Relaxed crystal structures

Sc2Te (Pnma), relaxed in r2SCAN+rVV10:
{"group": "Pnma", "cell": {"a": 20.121, "b": 3.928, "c": 10.677}, "sites": [["Sc", "4c", 0.0092, 0.25, 0.1059], ["Sc", "4c", 0.1071, 0.25, 0.8404], ["Sc", "4c", 0.1639, 0.25, 0.5331], ["Sc", "4c", 0.2718, 0.25, 0.2526], ["Sc", "4c", 0.3628, 0.25, 0.5687], ["Sc", "4c", 0.4681, 0.25, 0.8798], ["Te", "4c", 0.1256, 0.25, 0.2761], ["Te", "4c", 0.2354, 0.25, 0.9676], ["Te", "4c", 0.4248, 0.25, 0.144]]}

ScHfSb (P4/nmm), relaxed in r2SCAN+rVV10:
{"group": "P4/nmm", "origin": 2, "cell": {"a": 4.18, "c": 7.753}, "sites": [["Sc", "2c", 0.25, 0.25, 0.3422], ["Hf", "2a", 0.75, 0.25, 0], ["Sb", "2c", 0.25, 0.25, 0.7204]]}

TbScTe (P4/nmm), relaxed in r2SCAN+rVV10:
{"group": "P4/nmm", "origin": 2, "cell": {"a": 4.223, "c": 8.381}, "sites": [["Tb", "2c", 0.25, 0.25, 0.3635], ["Sc", "2a", 0.75, 0.25, 0], ["Te", "2c", 0.25, 0.25, 0.741]]}

TbScTe (P4/nmm), relaxed in PBEsol:
{"group": "P4/nmm", "origin": 2, "cell": {"a": 4.192, "c": 8.275}, "sites": [["Tb", "2c", 0.25, 0.25, 0.3616], ["Sc", "2a", 0.75, 0.25, 0], ["Te", "2c", 0.25, 0.25, 0.7412]]}

ScTaGe (P4/nmm), relaxed in r2SCAN+rVV10:
{"group": "P4/nmm", "origin": 2, "cell": {"a": 3.901, "c": 7.404}, "sites": [["Sc", "2c", 0.25, 0.25, 0.3519], ["Ta", "2a", 0.75, 0.25, 0], ["Ge", "2c", 0.25, 0.25, 0.7364]]}

ScTiAs (P4/nmm), relaxed in r2SCAN+rVV10:
{"group": "P4/nmm", "origin": 2, "cell": {"a": 3.819, "c": 7.281}, "sites": [["Sc", "2c", 0.25, 0.25, 0.3548], ["Ti", "2a", 0.75, 0.25, 0], ["As", "2c", 0.25, 0.25, 0.738]]}

Sc2Mo (P4/nmm), relaxed in r2SCAN+rVV10:
{"group": "P4/nmm", "origin": 2, "cell": {"a": 3.215, "c": 12.275}, "sites": [["Sc", "2c", 0.25, 0.25, 0.0916], ["Sc", "2c", 0.25, 0.25, 0.7007], ["Mo", "2c", 0.25, 0.25, 0.4438]]}

PaSc (P-6m2), relaxed in r2SCAN+rVV10:
{"group": "P-6m2", "cell": {"a": 3.167, "c": 5.472}, "sites": [["Pa", "1a", 0, 0, 0], ["Sc", "1d", "1/3", "2/3", 0.5]]}

Sc6FeAs2 (P-62m), relaxed in r2SCAN+rVV10:
{"group": "P-62m", "cell": {"a": 7.298, "c": 3.858}, "sites": [["Sc", "3f", 0.4025, 0, 0], ["Sc", "3g", 0.7545, 0, 0.5], ["Fe", "1a", 0, 0, 0], ["As", "2d", "1/3", "2/3", 0.5]]}
